Relaxed structures: P-6m2 MoP(10-10) on Fm-3m CaS(100)

8 cells of MoP(10-10) on 5 of CaS(100), with [1-21-3] along [01-3]; the film is strained by −0.1% and −1.6% in the plane and +0.4% along its normal. The learned potential PET-MAD placed the film on the substrate, for up to three pairs of terminations. DFT then relaxed up to 6 Å on each side of the interface, with the rest of the substrate held and the rest of the film rigid, and the same atoms of each slab alone.

The interface (35 Ca, 40 Mo, 40 P and 35 S atoms), relaxed in r2SCAN+rVV10:
150
Lattice="4.0193 8.0386 0 -8.0386 4.0193 0 0 0 46.08" pbc="T T F"
S -2.006 2.008 7.066
Ca -4.016 4.017 7.147
Ca 0.003 4.017 7.147
S -6.026 6.027 7.066
S -2.006 6.027 7.066
S 2.013 6.027 7.066
Ca -4.016 8.036 7.147
Ca 0.003 8.036 7.147
S -2.006 10.046 7.066
Ca -4.016 12.055 7.147
S 0 -0.001 9.941
Ca -2.007 2.009 9.906
S -4.019 4.019 9.941
S 0 4.019 9.941
Ca -6.027 6.028 9.906
Ca -2.007 6.028 9.906
Ca 2.012 6.028 9.906
S -4.019 8.038 9.941
S 0 8.038 9.941
Ca -2.007 10.047 9.906
Ca 0 0 12.763
S -2.01 2.01 12.763
Ca -4.019 4.019 12.763
Ca 0 4.019 12.763
S -6.029 6.029 12.763
S -2.01 6.029 12.763
S 2.01 6.029 12.763
Ca -4.019 8.039 12.763
Ca 0 8.039 12.763
S -2.01 10.048 12.763
S 0 0 15.605
Ca -2.01 2.01 15.605
S -4.019 4.019 15.605
S 0 4.019 15.605
Ca -6.029 6.029 15.605
Ca -2.01 6.029 15.605
Ca 2.01 6.029 15.605
S -4.019 8.039 15.605
S 0 8.039 15.605
Ca -2.01 10.048 15.605
Ca 0 0 18.447
S -2.01 2.01 18.447
Ca -4.019 4.019 18.447
Ca 0 4.019 18.447
S -6.029 6.029 18.447
S -2.01 6.029 18.447
S 2.01 6.029 18.447
Ca -4.019 8.039 18.447
Ca 0 8.039 18.447
S -2.01 10.048 18.447
S -4.018 4.022 21.225
Ca 2.011 6.031 21.192
Ca -2.003 2.006 21.275
S 0.033 4.051 21.323
Ca -6.032 6.038 21.275
Ca -2.002 6.037 21.277
S 0.03 8.01 21.323
S 3.989 8.012 21.322
S -4.046 8.073 21.323
Ca -2.014 10.046 21.276
S -2.036 1.989 24.008
Ca -4.017 4.025 24.018
S -1.979 6.004 24.011
S -5.996 6.061 24.009
S -2.034 10.084 24.01
Ca -0.088 3.914 24.241
Ca -7.943 4.135 24.236
Ca -3.906 7.951 24.241
Ca -0.108 8.138 24.243
S 2.014 6.04 24.808
P 0.008 2.03 26.99
P -4.01 4.04 27.014
P -0.984 5.024 27.002
P 2.019 6.048 26.958
P -4.996 7.06 26.996
P -2.001 8.059 26.99
P 0.994 9.059 26.996
P -3.018 11.095 27.001
Mo 1.024 4.021 28.046
Mo 3.012 8.078 28.045
Mo -2.003 3.04 28.072
Mo -6.018 5.04 28.071
Mo -3.004 6.05 28.076
Mo -0.014 7.05 28.051
Mo -3.987 9.069 28.052
Mo -0.998 10.068 28.075
P -1.501 1.527 29.884
P -5.521 3.539 29.886
P -2.5 4.541 29.886
P 0.515 5.545 29.872
P -6.52 6.553 29.884
P -3.509 7.558 29.884
P -0.493 8.561 29.884
P -4.517 10.574 29.871
Mo -3.51 2.532 30.826
Mo -0.493 3.538 30.827
Mo -7.528 4.542 30.827
Mo -4.512 5.548 30.826
Mo -1.497 6.552 30.824
Mo 1.515 7.556 30.823
Mo -5.517 8.562 30.823
Mo -2.505 9.567 30.824
P 0.009 2.03 32.683
P -4.01 4.04 32.683
P -0.996 5.045 32.683
P 2.018 6.049 32.683
P -5.015 7.054 32.683
P -2.001 8.059 32.683
P 1.014 9.064 32.683
P -3.006 11.073 32.683
Mo -2.002 3.037 33.627
Mo 1.013 4.042 33.627
Mo -6.021 5.047 33.627
Mo -3.006 6.051 33.627
Mo 0.008 7.056 33.627
Mo 3.022 8.061 33.627
Mo -4.011 9.066 33.627
Mo -0.997 10.071 33.627
P -1.501 1.531 35.492
P -5.521 3.54 35.492
P -2.506 4.545 35.492
P 0.508 5.55 35.492
P -6.525 6.555 35.492
P -3.511 7.56 35.492
P -0.496 8.564 35.492
P -4.516 10.574 35.492
Mo -3.512 2.537 36.429
Mo -0.497 3.542 36.429
Mo -7.531 4.546 36.429
Mo -4.516 5.551 36.429
Mo -1.502 6.556 36.429
Mo 1.512 7.561 36.429
Mo -5.521 8.566 36.429
Mo -2.507 9.571 36.429
P 0.002 2.033 38.332
P -4.017 4.043 38.332
P -1.003 5.047 38.332
P 2.012 6.052 38.332
P -5.022 7.057 38.332
P -2.007 8.062 38.332
P 1.007 9.067 38.332
P -3.012 11.076 38.332
Mo -2.008 3.038 39.06
Mo 1.006 4.043 39.06
Mo -6.028 5.048 39.06
Mo -3.013 6.053 39.06
Mo 0.001 7.058 39.06
Mo 3.016 8.063 39.06
Mo -4.018 9.068 39.06
Mo -1.004 10.072 39.06

The strained slab of P-6m2 MoP(10-10) alone (40 Mo and 40 P atoms), relaxed in r2SCAN+rVV10:
80
Lattice="4.0193 8.0386 0 -8.0386 4.0193 0 0 0 25.6" pbc="T T F"
P 0.01 2.036 6.749
P -4.009 4.046 6.749
P -0.994 5.05 6.749
P 2.02 6.055 6.749
P -5.014 7.06 6.749
P -1.999 8.065 6.749
P 1.015 9.07 6.749
P -3.004 11.079 6.749
Mo -1.999 3.041 7.796
Mo 1.015 4.045 7.796
Mo -6.018 5.05 7.796
Mo -3.004 6.055 7.796
Mo 0.011 7.06 7.796
Mo 3.025 8.065 7.796
Mo -4.009 9.069 7.796
Mo -0.994 10.074 7.796
P -1.497 1.533 9.614
P -5.516 3.543 9.614
P -2.501 4.548 9.614
P 0.513 5.553 9.614
P -6.521 6.557 9.614
P -3.506 7.562 9.614
P -0.492 8.567 9.614
P -4.511 10.577 9.614
Mo -3.506 2.538 10.559
Mo -0.492 3.543 10.559
Mo -7.526 4.548 10.559
Mo -4.511 5.553 10.559
Mo -1.497 6.558 10.559
Mo 1.518 7.562 10.559
Mo -5.516 8.567 10.559
Mo -2.502 9.572 10.559
P 0.011 2.035 12.417
P -4.008 4.045 12.417
P -0.994 5.05 12.417
P 2.021 6.055 12.417
P -5.013 7.06 12.417
P -1.999 8.064 12.417
P 1.016 9.069 12.417
P -3.004 11.079 12.417
Mo -2 3.042 13.361
Mo 1.015 4.047 13.361
Mo -6.019 5.052 13.361
Mo -3.004 6.057 13.361
Mo 0.01 7.062 13.361
Mo 3.025 8.066 13.361
Mo -4.009 9.071 13.361
Mo -0.995 10.076 13.361
P -1.499 1.536 15.226
P -5.519 3.546 15.226
P -2.504 4.55 15.226
P 0.51 5.555 15.226
P -6.523 6.56 15.226
P -3.509 7.565 15.226
P -0.494 8.57 15.226
P -4.514 10.579 15.226
Mo -3.51 2.542 16.163
Mo -0.495 3.547 16.163
Mo -7.529 4.552 16.163
Mo -4.515 5.557 16.163
Mo -1.5 6.562 16.163
Mo 1.514 7.566 16.163
Mo -5.519 8.571 16.163
Mo -2.505 9.576 16.163
P 0.004 2.038 18.066
P -4.015 4.048 18.066
P -1.001 5.053 18.066
P 2.014 6.058 18.066
P -5.02 7.062 18.066
P -2.005 8.067 18.066
P 1.009 9.072 18.066
P -3.01 11.082 18.066
Mo -2.006 3.044 18.794
Mo 1.008 4.049 18.794
Mo -6.026 5.054 18.794
Mo -3.011 6.058 18.794
Mo 0.003 7.063 18.794
Mo 3.018 8.068 18.794
Mo -4.016 9.073 18.794
Mo -1.001 10.078 18.794
